Relaxed structures from a DFT study of an O vacancy near the interface of amorphous SiO2 on amorphous InGaZnO4 (model 2)

They can include metastable forms and reference structures, such as a clean host or a free molecule. Learned potentials proposed many of the starting structures, and made any amorphous part.

A reaction's end (Ga20H2In20O149Si35Zn20), relaxed in r2SCAN:
246
Lattice="11 0 0 0 11 0 0 0 26.7144" pbc="T T T"
O 7.014 1.398 0.145
In 8.393 5.727 0.082
In 0.044 9.011 0.098
O 3.571 9.082 0.086
Zn 9.051 1.135 0.237
O 7.281 3.894 0.511
Zn 10.739 3.508 0.621
O 6.739 6.869 0.764
O 6.837 9.447 0.925
Zn 5.931 0.133 0.996
O 9.784 10.534 1.005
Ga 2.587 10.528 1.089
Zn 2.733 7.583 1.222
O 9.795 7.819 1.35
Zn 2.368 2.554 1.724
O 3.992 6.247 1.692
O 4.262 0.029 1.803
O 9.554 2.397 1.788
O 1.515 9.165 1.801
O 1.027 4.075 2.023
O 9.081 5.313 2.093
O 1.654 0.844 2.151
In 8.53 9.219 2.291
Zn 10.588 0.726 2.448
Zn 10.732 6.517 2.367
In 7.908 3.419 2.588
In 5.744 6.661 2.614
O 1.51 6.828 2.945
O 3.557 3.333 2.951
In 2.857 5.247 3.185
O 6.611 1.99 3.365
O 7.49 7.633 3.473
Ga 4.578 10.255 3.48
O 8.947 10.824 3.547
O 6.763 5.055 3.649
Ga 1.651 8.578 3.635
O 3.555 8.744 3.719
In 0.075 3.606 3.809
Ga 8.504 5.968 3.839
O 6.378 10.181 3.77
Zn 4.825 2.393 4.017
O 0.179 1.63 4.245
Zn 1.931 0.816 4.257
Ga 7.368 0.662 4.44
O 9.153 4.053 4.405
O 4.446 6.251 4.425
O 10.085 6.708 4.429
O 3.868 0.625 4.493
O 0.929 10.002 4.605
O 1.552 4.636 5.081
Zn 6.89 8.674 5.128
Zn 10.092 0.097 5.152
Ga 5.737 5.134 5.335
Ga 3.727 7.711 5.466
O 4.572 3.636 5.595
O 1.8 7.773 5.552
O 8.635 1.342 5.66
O 5.036 9.013 5.978
Ga 2.772 3.613 6.135
In 0.254 6.327 6.129
O 6.647 6.728 6.13
O 8.313 9.57 6.103
O 6.176 0.964 6.24
O 2.371 1.795 6.289
In 9.033 3.244 6.42
O 7.044 4.22 6.413
In 4.301 0.078 6.519
Ga 1.093 9.473 6.456
O 10.991 10.965 6.922
O 3.978 6.672 7.041
O 9.551 5.303 7.129
Zn 7.856 0.388 7.295
Zn 6.147 2.686 7.273
Ga 7.734 5.791 7.326
O 2.689 9.886 7.263
Ga 0.891 1.479 7.412
O 10.89 3.017 7.417
O 10.868 8.317 7.441
Zn 5.571 7.745 7.502
Ga 9.049 8.838 7.582
O 2.806 4.113 7.895
O 8.036 2.272 8.139
O 1.06 6.092 8.189
Ga 2.963 5.95 8.364
O 8.198 7.401 8.353
O 4.414 0.622 8.593
Zn 10.985 4.504 8.674
O 8.363 10.124 8.789
Zn 3.329 2.499 8.86
O 5.396 3.067 9.007
O 1.655 1.427 9.091
O 7.173 5.251 9.071
O 5.407 8.739 9.063
Ga 0.648 7.818 9.227
In 3.529 9.718 9.176
O 2.559 7.754 9.549
Ga 8.581 2.706 9.82
O 4.147 5.755 9.819
Ga 8.695 6.182 9.82
Ga 5.637 4.65 9.921
O 0.481 9.578 10.031
Zn 9.816 10.582 10.026
O 9.943 1.514 10.175
O 9.473 4.391 10.154
O 10.313 7.073 10.239
In 7.021 8.966 10.304
In 5.261 1.351 10.433
Ga 0.677 1.997 10.514
O 3.668 2.642 10.841
O 1.022 3.817 10.832
O 7.336 2.168 11.113
Ga 3.675 7.089 11.131
O 3.475 10.596 11.063
O 7.859 7.136 11.18
O 6.079 10.636 11.325
O 8.712 9.756 11.531
Ga 2.722 3.919 11.653
In 1.548 10.119 11.735
O 5.889 4.748 11.754
Zn 10.56 4.686 11.91
O 5.276 7.874 11.876
O 0.893 1.107 12.097
O 2.957 5.689 12.234
In 9.637 7.959 12.247
O 2.681 8.272 12.278
In 7.618 0.417 12.449
Zn 6.91 3.405 12.687
In 6.662 6.426 12.772
In 4.375 9.655 12.766
O 10.746 6.31 12.856
Zn 1.441 7.043 13.155
O 0.275 9.077 13.29
O 2.583 3.41 13.424
O 6.156 1.853 13.495
O 8.061 4.765 13.538
O 10.33 3.505 13.625
O 8.988 0.776 13.842
O 8.13 7.606 13.828
O 2.421 10.492 13.802
In 0.923 2.115 13.881
O 5.575 10.492 14.207
In 3.443 5.075 14.259
O 5.251 6.219 14.415
Si 1.111 9.858 14.479
Si 9.16 4.14 14.588
Si 5.591 1.009 14.771
O 0.148 0.073 15.002
Si 9.506 0.02 15.141
O 2.132 6.495 15.057
O 4.139 1.553 15.266
O 8.899 9.548 15.316
O 8.283 3.064 15.433
Si 8.124 8.145 15.35
O 3.984 8.228 15.627
O 1.6 2.471 15.73
Si 5.262 7.234 15.714
O 1.396 8.907 15.748
O 9.821 5.064 15.774
O 6.559 8.155 15.802
Si 2.473 7.75 16.041
O 6.592 1.172 16.053
Si 3.121 2.422 16.152
O 3.816 4.003 16.171
O 9.183 0.826 16.495
Si 7.975 1.892 16.495
O 8.844 7.298 16.505
O 5.06 6.222 16.964
Si 9.336 5.888 17.092
Si 4.607 4.748 17.438
O 2.473 7.458 17.616
O 3.108 1.979 17.693
O 5.867 3.866 17.841
O 8.135 5.121 17.86
O 7.967 2.464 18.006
O 10.438 6.22 18.23
O 0.706 0.796 18.47
Si 7.35 3.865 18.496
O 3.625 4.84 18.69
Si 1.973 1.798 18.825
H 6.795 7.936 18.761
Si 2.508 7.927 19.166
O 1.36 3.217 19.302
O 2.954 9.47 19.344
H 6.368 7.948 19.37
O 9.772 9.846 19.41
Si 10.851 0.062 19.658
Si 10.771 6.617 19.776
O 1.058 7.59 19.775
O 2.869 1.097 19.986
O 3.584 7.075 20.007
O 7.319 3.927 20.103
Si 3.766 5.488 20.177
O 10.014 1.199 20.477
O 0.086 5.208 20.545
O 9.619 7.498 20.544
Si 2.589 10.585 20.48
Si 1.218 4.044 20.691
O 0.997 10.467 20.655
O 5.224 5.305 20.787
Si 9.204 9.068 20.792
O 2.619 4.785 21.058
Si 6.476 4.485 21.372
O 0.96 2.929 21.832
O 7.827 0.522 21.917
Si 9.447 0.651 21.9
O 3.354 10.38 21.857
O 9.916 10.049 21.976
O 5.885 3.265 22.241
O 7.377 5.484 22.238
O 5.822 9.752 22.192
Si 7.431 9.929 22.198
Si 4.567 10.51 22.896
O 10.024 1.612 23.055
O 5.018 1.02 23.248
Si 0.478 2.32 23.238
O 9.653 4.979 23.426
O 8.833 7.392 23.391
Si 8.282 5.861 23.524
Si 5.359 2.555 23.575
O 7.898 9.723 23.765
O 1.4 1.235 24.034
O 3.977 3.225 24.163
O 0.543 3.521 24.3
O 0.964 6.041 24.292
O 4.034 9.851 24.264
Si 8.916 8.639 24.43
Si 10.812 4.926 24.529
O 6.497 2.751 24.727
O 3.27 7.341 24.782
O 7.555 5.597 24.911
O 10.363 9.121 24.876
Si 4.071 8.648 25.332
Si 2.115 6.37 25.385
O 5.643 8.276 25.463
Si 1.23 1.266 25.664
Si 3.504 3.481 25.689
O 8.214 8.129 25.832
O 2.827 4.939 25.85
O 10.258 4.935 26.075
O 10.811 1.829 26.206
O 2.407 2.355 26.266
Si 6.405 2.855 26.349
O 1.566 10.805 26.256
O 4.803 3.148 26.644
O 1.377 7.126 26.607
Si 6.781 8.215 26.573

A reaction's end (Ga20H2In20O149Si35Zn20), relaxed in r2SCAN:
246
Lattice="11 0 0 0 11 0 0 0 26.7144" pbc="T T T"
O 4.776 3.068 0.028
In 10.922 8.972 0.029
O 7.003 1.437 0.178
In 8.4 5.833 0.151
O 3.377 8.994 0.192
Zn 9.016 1.154 0.26
O 7.234 3.962 0.568
Zn 10.661 3.538 0.681
O 6.678 6.945 0.736
Zn 5.848 0.241 1.044
O 6.647 9.489 1.008
O 9.699 10.499 0.973
Ga 2.451 10.496 1.101
O 9.63 7.729 1.229
Zn 2.551 7.508 1.253
O 3.921 6.267 1.738
O 4.151 0.032 1.785
O 9.503 2.386 1.847
Zn 2.287 2.531 1.759
O 1.318 9.156 1.811
O 0.978 4.067 2.058
O 9.054 5.303 2.141
O 1.559 0.826 2.17
In 8.426 9.212 2.242
Zn 10.65 6.558 2.373
Zn 10.516 0.691 2.469
In 7.854 3.429 2.614
In 5.695 6.671 2.601
O 1.436 6.823 2.947
O 3.495 3.317 2.963
In 2.808 5.235 3.213
O 6.551 1.975 3.347
O 7.444 7.635 3.468
Ga 4.509 10.255 3.452
O 8.897 10.788 3.535
Ga 1.571 8.582 3.646
O 6.716 5.065 3.66
O 3.47 8.76 3.72
In 0.017 3.591 3.829
O 6.307 10.184 3.784
Ga 8.455 5.971 3.877
Zn 4.773 2.389 4.024
Zn 1.876 0.816 4.287
O 0.126 1.622 4.284
Ga 7.317 0.656 4.435
O 9.106 4.065 4.44
O 4.409 6.259 4.434
O 10.032 6.741 4.444
O 3.816 0.621 4.491
O 0.864 10.002 4.632
O 1.511 4.632 5.096
Zn 6.85 8.681 5.124
Zn 10.04 0.071 5.165
Ga 5.694 5.14 5.349
Ga 3.679 7.713 5.463
O 8.594 1.336 5.643
O 4.53 3.639 5.595
O 1.753 7.768 5.551
O 4.995 9.003 5.975
In 0.217 6.324 6.136
O 6.634 6.726 6.138
O 8.283 9.56 6.111
O 6.144 0.958 6.237
Ga 2.735 3.607 6.151
O 2.338 1.787 6.301
In 9.007 3.233 6.435
O 7.005 4.217 6.428
In 4.267 0.07 6.509
Ga 1.053 9.471 6.476
O 3.952 6.662 7.034
O 10.95 10.961 6.951
O 9.527 5.3 7.139
Zn 7.832 0.371 7.291
Zn 6.127 2.671 7.276
Ga 7.709 5.783 7.343
O 2.659 9.874 7.266
Ga 0.866 1.469 7.434
O 10.867 3.008 7.429
Zn 5.541 7.739 7.493
O 10.842 8.306 7.456
Ga 9.022 8.823 7.59
O 2.783 4.101 7.913
O 8.031 2.251 8.138
O 1.053 6.086 8.188
Ga 2.957 5.94 8.373
O 8.179 7.391 8.383
O 4.402 0.606 8.583
Zn 0.004 4.489 8.683
O 8.358 10.118 8.793
Zn 3.324 2.491 8.881
O 5.387 3.047 9.011
O 1.649 1.425 9.105
O 7.189 5.217 9.091
O 5.404 8.721 9.062
Ga 0.655 7.803 9.232
In 3.526 9.699 9.168
O 2.568 7.73 9.55
Ga 8.605 2.683 9.812
O 4.162 5.738 9.814
Ga 8.716 6.15 9.828
Ga 5.644 4.625 9.932
O 0.509 9.562 10.041
Zn 9.838 10.556 10.007
O 9.959 1.49 10.196
O 9.502 4.364 10.158
O 10.328 7.051 10.244
In 7.033 8.916 10.301
In 5.264 1.311 10.425
Ga 0.691 1.988 10.548
O 1.058 3.808 10.845
O 3.688 2.624 10.864
O 7.35 2.136 11.085
Ga 3.712 7.077 11.127
O 3.505 10.59 11.052
O 7.897 7.1 11.199
O 6.11 10.604 11.309
O 8.748 9.711 11.516
Ga 2.754 3.913 11.676
In 1.581 10.12 11.743
O 5.896 4.732 11.767
Zn 10.601 4.658 11.927
O 5.325 7.849 11.859
O 0.935 1.104 12.126
O 3.003 5.689 12.246
In 9.684 7.931 12.255
O 2.729 8.27 12.276
In 7.672 0.384 12.412
Zn 6.921 3.366 12.649
In 4.422 9.636 12.744
In 6.716 6.398 12.784
O 10.814 6.289 12.857
Zn 1.491 7.056 13.19
O 0.336 9.059 13.314
O 6.249 1.794 13.475
O 2.628 3.437 13.456
O 8.106 4.686 13.504
O 10.363 3.39 13.585
O 2.47 10.505 13.796
O 8.976 0.637 13.885
In 1.025 2.088 13.937
O 8.216 7.549 13.86
O 5.619 10.443 14.192
In 3.513 5.112 14.266
O 5.331 6.253 14.428
Si 9.193 4.029 14.543
Si 1.174 9.863 14.49
Si 5.664 0.96 14.745
O 0.206 0.082 15.006
O 2.226 6.533 15.102
O 4.225 1.565 15.193
Si 9.565 10.941 15.178
O 8.322 2.988 15.436
Si 8.24 8.062 15.394
O 9.088 9.426 15.409
O 4.08 8.278 15.614
O 9.898 4.959 15.683
Si 5.354 7.282 15.719
O 1.746 2.477 15.781
O 6.673 8.17 15.828
O 1.482 8.937 15.768
O 6.634 1.097 16.05
Si 3.286 2.457 16.135
O 3.984 4.037 16.14
Si 2.579 7.803 16.071
O 9.224 0.759 16.523
Si 8.008 1.821 16.506
O 8.896 7.143 16.539
Si 9.516 5.745 17.042
O 5.134 6.286 16.977
Si 4.729 4.796 17.436
O 3.416 2.05 17.683
O 2.627 7.581 17.656
O 6.027 3.989 17.856
O 7.959 2.377 18.018
O 8.444 4.975 17.987
O 10.803 6.04 17.981
O 1.056 0.816 18.263
Si 7.479 3.812 18.555
O 3.713 4.85 18.666
Si 2.266 1.8 18.78
O 10.448 9.652 18.765
Si 2.627 7.911 19.24
H 8.035 9.053 19.242
Si 0.063 0.062 19.298
O 1.558 3.152 19.298
Si 10.947 6.43 19.559
O 2.954 9.45 19.577
O 1.212 7.398 19.8
Si 9.381 8.921 19.803
O 9.843 0.984 19.884
O 3.101 1.067 19.962
O 3.751 7.062 20.019
O 9.679 7.335 20.014
O 7.385 3.818 20.168
Si 3.855 5.465 20.171
O 0.128 5.062 20.421
Si 2.585 10.668 20.588
O 0.977 10.75 20.623
Si 1.316 3.978 20.667
O 5.301 5.222 20.781
O 2.679 4.786 21.04
O 9.562 9.778 21.201
Si 9.3 0.413 21.318
Si 6.51 4.383 21.421
H 7.272 8.927 21.456
O 7.692 0.466 21.557
O 1 2.907 21.828
O 3.145 10.549 22.067
O 5.825 3.188 22.281
O 7.383 5.35 22.342
Si 7.172 10.09 22.32
O 10.079 1.179 22.504
O 5.611 10.084 22.668
Si 0.228 2.175 23.045
Si 4.256 10.719 23.209
O 8.278 7.654 23.336
O 9.731 5.635 23.484
O 4.614 1.235 23.623
Si 8.17 6.055 23.571
Si 5.247 2.713 23.7
O 8.049 10.112 23.71
O 1.23 1.358 24.041
O 10.595 3.316 23.974
O 3.984 3.58 24.287
O 1.142 5.49 24.374
Si 8.757 8.805 24.378
Si 10.657 4.835 24.497
O 3.678 9.921 24.476
O 6.457 2.855 24.787
O 3.139 7.286 24.844
O 10.293 8.963 24.78
O 7.554 5.699 24.993
Si 3.867 8.631 25.418
Si 2.064 6.231 25.479
O 5.463 8.367 25.494
Si 1.153 1.318 25.668
Si 3.496 3.543 25.83
O 8.034 8.457 25.809
O 10.169 4.867 26.065
O 2.347 2.399 26.242
O 2.871 4.978 26.2
O 1.478 10.844 26.242
O 10.762 1.88 26.265
Si 6.388 2.898 26.411
O 1.204 7.055 26.578
Si 6.634 8.319 26.579

A reaction's end (Ga20H2In20O149Si35Zn20), relaxed in HSE06:
246
Lattice="11 0 0 0 11 0 0 0 26.7144" pbc="T T T"
In 8.348 5.628 0.044
O 6.981 1.341 0.12
In 0.052 9.004 0.103
O 3.585 9.084 0.056
Zn 9.038 1.106 0.209
O 7.26 3.83 0.507
Zn 10.719 3.488 0.627
O 6.758 6.819 0.755
Zn 5.908 0.042 0.936
O 6.86 9.389 0.928
O 9.79 10.525 0.994
Ga 2.59 10.532 1.086
Zn 2.761 7.588 1.207
O 9.852 7.848 1.398
O 9.512 2.364 1.747
Zn 2.349 2.577 1.73
O 4.024 6.268 1.718
O 1.543 9.159 1.793
O 4.267 10.995 1.805
O 0.986 4.07 2.039
O 1.667 0.85 2.144
O 9.064 5.299 2.058
Zn 10.764 6.478 2.337
In 8.56 9.211 2.289
Zn 10.585 0.74 2.428
In 7.921 3.401 2.596
In 5.78 6.651 2.617
O 1.539 6.824 2.945
O 3.536 3.352 2.965
In 2.897 5.273 3.207
O 6.619 2.009 3.398
O 7.507 7.626 3.47
Ga 4.58 10.261 3.495
O 8.947 10.811 3.541
Ga 1.668 8.574 3.63
O 6.784 5.056 3.654
O 3.56 8.754 3.744
Ga 8.525 5.958 3.807
O 6.373 10.182 3.79
In 0.113 3.617 3.858
Zn 4.818 2.403 4.022
O 0.182 1.634 4.221
Zn 1.93 0.804 4.252
Ga 7.376 0.655 4.428
O 9.17 4.027 4.38
O 4.469 6.264 4.434
O 10.113 6.653 4.408
O 3.872 0.625 4.512
O 0.94 9.993 4.602
Zn 10.102 0.105 5.144
O 1.569 4.647 5.096
Zn 6.897 8.671 5.133
Ga 5.757 5.138 5.337
Ga 3.734 7.718 5.476
O 4.579 3.661 5.591
O 1.803 7.778 5.554
O 8.629 1.329 5.656
O 5.043 9.011 5.993
Ga 2.791 3.628 6.15
In 0.268 6.343 6.121
O 6.646 6.715 6.148
O 8.321 9.559 6.115
O 6.171 0.961 6.272
O 2.37 1.821 6.291
In 9.02 3.232 6.397
O 7.058 4.214 6.417
In 4.314 0.07 6.535
Ga 1.111 9.481 6.457
O 0.019 10.977 6.906
O 9.556 5.301 7.095
O 3.961 6.689 7.054
Zn 7.858 0.375 7.294
Zn 6.166 2.685 7.294
Ga 7.745 5.784 7.33
O 2.704 9.887 7.275
Ga 0.895 1.497 7.408
O 10.871 3.015 7.382
O 10.88 8.331 7.447
Zn 5.563 7.738 7.514
Ga 9.059 8.83 7.589
O 2.825 4.127 7.905
O 8.052 2.269 8.143
O 1.051 6.094 8.18
O 8.222 7.384 8.344
Ga 2.955 5.962 8.379
O 4.406 0.618 8.612
Zn 10.92 4.527 8.608
O 8.371 10.108 8.796
Zn 3.321 2.513 8.887
O 5.406 3.072 9.024
O 1.636 1.467 9.094
O 7.169 5.264 9.073
O 5.418 8.74 9.077
Ga 0.642 7.821 9.236
In 3.543 9.704 9.186
O 2.549 7.745 9.557
Ga 8.59 2.7 9.825
O 4.149 5.763 9.829
Ga 8.683 6.194 9.831
Ga 5.638 4.661 9.929
Zn 9.812 10.576 10.044
O 9.475 4.394 10.137
O 0.476 9.574 10.053
O 9.943 1.51 10.199
O 10.298 7.086 10.242
In 7.023 8.985 10.31
In 5.277 1.359 10.422
Ga 0.675 1.987 10.542
O 3.694 2.64 10.863
O 1.028 3.782 10.912
O 7.346 2.166 11.121
O 3.459 10.551 11.072
Ga 3.662 7.071 11.155
O 7.84 7.149 11.184
O 6.08 10.65 11.312
O 8.697 9.75 11.542
Ga 2.729 3.888 11.696
O 5.916 4.756 11.756
In 1.541 10.097 11.752
Zn 10.559 4.673 11.923
O 5.252 7.864 11.906
O 0.902 1.088 12.119
O 2.969 5.661 12.258
In 9.618 7.955 12.255
O 2.66 8.246 12.287
In 7.606 0.416 12.452
Zn 6.905 3.399 12.7
O 10.727 6.312 12.842
In 6.649 6.431 12.781
In 4.352 9.637 12.77
Zn 1.42 7.033 13.179
O 0.266 9.058 13.301
O 6.166 1.835 13.507
O 2.603 3.398 13.467
O 10.326 3.475 13.641
O 8.057 4.736 13.579
O 8.114 7.592 13.834
O 2.41 10.461 13.809
O 8.949 0.705 13.873
In 0.931 2.111 13.89
O 5.544 10.482 14.195
In 3.44 5.074 14.282
O 5.248 6.203 14.435
Si 1.1 9.838 14.488
Si 9.159 4.1 14.61
Si 5.587 0.989 14.772
O 0.135 0.046 15.01
O 2.13 6.486 15.065
Si 9.497 10.968 15.164
O 4.148 1.552 15.274
Si 8.117 8.105 15.365
O 8.926 9.485 15.356
O 8.299 3.015 15.457
O 3.982 8.205 15.648
O 1.606 2.433 15.737
Si 5.261 7.217 15.732
O 9.833 5.015 15.794
O 6.554 8.141 15.811
O 1.396 8.89 15.755
O 6.589 1.129 16.053
Si 2.471 7.736 16.051
Si 3.124 2.409 16.159
O 3.806 3.995 16.187
O 9.168 0.768 16.517
Si 7.97 1.841 16.506
O 8.809 7.225 16.505
O 5.064 6.206 16.982
Si 9.342 5.84 17.105
Si 4.617 4.728 17.444
O 2.464 7.432 17.621
O 3.117 1.962 17.696
O 5.884 3.846 17.808
O 8.171 5.058 17.895
O 7.948 2.406 18.018
O 10.445 6.209 18.227
O 0.723 0.778 18.478
Si 7.349 3.815 18.497
H 6.367 9.896 18.452
O 3.66 4.811 18.712
Si 1.989 1.776 18.83
H 5.981 9.547 18.986
Si 2.511 7.903 19.167
O 1.38 3.194 19.312
O 2.957 9.444 19.335
O 9.79 9.83 19.408
Si 10.868 0.043 19.662
Si 10.779 6.597 19.771
O 1.067 7.564 19.781
O 2.889 1.069 19.982
O 3.592 7.057 20.002
O 7.282 3.88 20.098
Si 3.776 5.475 20.19
O 10.029 1.178 20.474
O 0.091 5.186 20.532
O 9.629 7.483 20.533
Si 2.604 10.559 20.471
Si 1.225 4.03 20.69
O 1.015 10.45 20.655
O 5.222 5.301 20.823
Si 9.225 9.053 20.785
O 2.618 4.779 21.059
Si 6.473 4.46 21.373
O 0.965 2.923 21.836
O 3.38 10.342 21.838
O 7.848 0.494 21.912
Si 9.463 0.628 21.894
O 9.935 10.031 21.967
O 5.886 3.246 22.247
O 7.404 5.45 22.211
O 5.852 9.73 22.175
Si 7.459 9.902 22.19
Si 4.592 10.479 22.873
O 10.034 1.594 23.045
O 5.021 0.993 23.226
Si 0.481 2.309 23.235
O 9.663 4.965 23.424
O 8.834 7.365 23.382
Si 8.289 5.835 23.504
Si 5.354 2.524 23.567
O 7.922 9.692 23.756
O 1.401 1.228 24.032
O 3.974 3.189 24.153
O 4.074 9.814 24.239
O 0.539 3.505 24.299
O 0.97 6.019 24.299
Si 8.929 8.604 24.427
Si 10.814 4.91 24.53
O 6.485 2.711 24.723
O 3.281 7.323 24.768
O 7.541 5.561 24.875
O 10.371 9.078 24.886
Si 4.09 8.623 25.316
Si 2.131 6.354 25.377
O 5.654 8.239 25.474
Si 1.229 1.263 25.66
Si 3.502 3.461 25.673
O 2.853 4.928 25.832
O 8.228 8.084 25.824
O 10.244 4.917 26.066
O 10.809 1.816 26.196
O 2.394 2.359 26.26
Si 6.383 2.798 26.342
O 1.574 10.809 26.255
O 4.79 3.112 26.632
O 1.405 7.109 26.602
Si 6.803 8.164 26.57

A reaction's end (Ga20H2In20O149Si35Zn20), relaxed in HSE06:
246
Lattice="11 0 0 0 11 0 0 0 26.7144" pbc="T T T"
O 4.772 3.038 0.012
In 10.93 8.955 0.043
In 8.359 5.732 0.117
Zn 9.013 1.124 0.229
O 6.979 1.381 0.153
O 3.395 8.991 0.171
O 7.224 3.898 0.561
Zn 10.65 3.515 0.687
O 6.699 6.892 0.73
Zn 5.836 0.15 0.984
O 6.68 9.429 1.007
O 9.715 10.489 0.965
Ga 2.463 10.498 1.097
Zn 2.583 7.509 1.245
O 9.675 7.752 1.274
O 9.468 2.353 1.804
Zn 2.279 2.552 1.763
O 3.952 6.274 1.761
O 1.35 9.152 1.805
O 4.165 10.998 1.79
O 0.947 4.062 2.074
O 9.039 5.288 2.108
O 1.581 0.831 2.164
In 8.461 9.199 2.243
Zn 10.523 0.703 2.45
Zn 10.679 6.525 2.355
In 7.872 3.407 2.62
In 5.727 6.656 2.605
O 1.466 6.819 2.946
O 3.477 3.331 2.985
In 2.844 5.256 3.233
O 6.567 1.994 3.387
O 7.457 7.624 3.465
Ga 4.516 10.258 3.47
O 8.901 10.773 3.529
Ga 1.593 8.58 3.642
O 6.736 5.061 3.663
O 3.482 8.764 3.74
Ga 8.474 5.958 3.845
O 6.309 10.184 3.798
In 0.06 3.6 3.876
Zn 4.772 2.394 4.032
Zn 1.881 0.807 4.285
O 0.131 1.623 4.256
Ga 7.331 0.646 4.424
O 9.127 4.04 4.414
O 4.429 6.264 4.444
O 10.056 6.692 4.425
O 3.826 0.617 4.513
O 0.88 9.993 4.63
O 1.529 4.644 5.108
Zn 6.86 8.676 5.127
Zn 10.055 0.075 5.156
Ga 5.716 5.14 5.349
Ga 3.688 7.715 5.472
O 8.592 1.319 5.641
O 4.54 3.658 5.596
O 1.76 7.772 5.552
O 5.005 8.998 5.987
In 0.23 6.341 6.128
O 8.292 9.545 6.121
Ga 2.754 3.621 6.162
O 6.63 6.707 6.154
O 6.145 0.951 6.268
O 2.333 1.813 6.295
In 8.994 3.217 6.41
O 7.024 4.206 6.427
In 4.288 0.056 6.526
Ga 1.073 9.478 6.478
O 10.98 10.97 6.936
O 3.934 6.68 7.049
O 9.535 5.296 7.105
Zn 7.836 0.358 7.29
Zn 6.145 2.668 7.294
Ga 7.722 5.772 7.342
O 2.677 9.873 7.277
Ga 0.87 1.487 7.427
O 10.848 3.006 7.391
Zn 5.535 7.729 7.504
O 10.856 8.319 7.459
Ga 9.033 8.814 7.595
O 2.801 4.114 7.918
O 8.046 2.248 8.141
O 1.042 6.088 8.18
Ga 2.947 5.95 8.386
O 8.202 7.372 8.367
O 4.394 0.6 8.601
Zn 10.929 4.516 8.612
O 8.365 10.099 8.798
Zn 3.315 2.506 8.905
O 5.394 3.05 9.025
O 1.631 1.463 9.104
O 7.18 5.231 9.088
O 5.415 8.723 9.071
Ga 0.647 7.804 9.241
In 3.539 9.685 9.178
O 2.555 7.723 9.559
Ga 8.61 2.676 9.816
O 4.159 5.746 9.824
Ga 8.699 6.162 9.836
Ga 5.641 4.635 9.935
Zn 9.83 10.552 10.025
O 9.497 4.368 10.139
O 0.5 9.556 10.062
O 9.959 1.487 10.213
O 10.308 7.064 10.245
In 7.029 8.937 10.308
In 5.273 1.319 10.415
Ga 0.687 1.98 10.569
O 3.711 2.624 10.882
O 1.062 3.775 10.919
O 7.357 2.132 11.092
O 3.486 10.548 11.059
Ga 3.694 7.058 11.151
O 7.873 7.116 11.199
O 6.104 10.619 11.298
O 8.726 9.709 11.527
Ga 2.757 3.883 11.717
O 5.92 4.739 11.763
In 1.57 10.098 11.757
Zn 10.597 4.65 11.936
O 5.298 7.843 11.883
O 0.941 1.085 12.141
O 3.011 5.661 12.269
In 9.661 7.929 12.257
O 2.707 8.247 12.287
In 7.653 0.383 12.417
Zn 6.916 3.362 12.659
In 4.396 9.621 12.747
O 10.79 6.295 12.841
In 6.696 6.404 12.786
Zn 1.465 7.048 13.213
O 0.322 9.041 13.321
O 6.247 1.782 13.483
O 2.639 3.423 13.495
O 8.103 4.664 13.534
O 10.358 3.368 13.6
O 2.452 10.479 13.801
O 8.937 0.578 13.904
In 1.022 2.082 13.941
O 8.192 7.539 13.859
O 5.586 10.439 14.18
In 3.501 5.107 14.29
O 5.322 6.234 14.44
Si 1.156 9.845 14.495
Si 9.19 4 14.559
Si 5.654 0.946 14.744
O 0.182 0.056 15.009
O 2.218 6.525 15.108
O 4.226 1.562 15.201
Si 9.547 10.898 15.19
O 8.332 2.95 15.449
Si 8.226 8.03 15.399
O 9.089 9.38 15.429
O 4.075 8.257 15.623
O 9.904 4.92 15.698
Si 5.345 7.26 15.729
O 1.739 2.435 15.786
O 6.663 8.145 15.838
O 1.478 8.922 15.77
O 6.624 1.069 16.047
Si 3.275 2.438 16.141
Si 2.574 7.792 16.076
O 3.955 4.024 16.157
O 9.202 0.713 16.533
Si 7.998 1.783 16.509
O 8.87 7.091 16.528
Si 9.511 5.712 17.047
O 5.116 6.265 16.983
Si 4.726 4.772 17.44
O 3.409 2.026 17.686
O 2.619 7.562 17.656
O 6.038 3.97 17.815
O 7.944 2.341 18.019
O 8.453 4.935 17.994
O 10.789 6.034 17.987
O 1.055 0.802 18.284
Si 7.471 3.781 18.541
O 3.747 4.818 18.695
Si 2.271 1.779 18.791
O 10.445 9.643 18.785
Si 2.628 7.892 19.237
Si 0.069 0.045 19.317
O 1.576 3.134 19.312
H 8.037 9.038 19.276
Si 10.948 6.418 19.562
O 2.958 9.429 19.567
O 1.215 7.381 19.796
Si 9.388 8.91 19.826
O 9.857 0.97 19.905
O 3.11 1.041 19.964
O 3.752 7.047 20.015
O 9.69 7.326 20.03
O 7.352 3.801 20.148
Si 3.863 5.456 20.189
O 0.137 5.049 20.413
Si 2.597 10.641 20.583
O 0.991 10.726 20.631
Si 1.323 3.97 20.671
O 5.298 5.232 20.827
O 2.679 4.782 21.048
O 9.581 9.769 21.22
Si 9.318 0.4 21.336
Si 6.517 4.376 21.417
H 7.311 8.899 21.456
O 7.712 0.444 21.575
O 0.998 2.906 21.832
O 3.168 10.505 22.055
O 5.848 3.181 22.282
O 7.426 5.333 22.308
Si 7.202 10.059 22.323
O 10.091 1.173 22.517
O 5.636 10.05 22.643
Si 0.236 2.173 23.05
Si 4.287 10.689 23.184
O 8.303 7.634 23.33
O 9.751 5.624 23.484
Si 8.19 6.035 23.549
O 4.637 1.208 23.579
Si 5.259 2.686 23.684
O 8.059 10.08 23.723
O 1.243 1.361 24.04
O 10.603 3.31 23.979
O 3.993 3.543 24.27
O 1.152 5.476 24.386
Si 8.776 8.775 24.382
Si 10.668 4.825 24.502
O 3.728 9.904 24.464
O 6.457 2.814 24.78
O 3.149 7.283 24.823
O 10.304 8.946 24.8
O 7.552 5.662 24.954
Si 3.89 8.614 25.407
Si 2.086 6.226 25.469
O 5.48 8.326 25.506
Si 1.165 1.321 25.665
Si 3.507 3.534 25.809
O 8.054 8.399 25.803
O 10.167 4.855 26.063
O 2.341 2.421 26.235
O 2.919 4.982 26.173
O 1.511 10.857 26.236
O 10.772 1.867 26.256
Si 6.376 2.842 26.401
O 1.236 7.043 26.575
Si 6.659 8.264 26.577
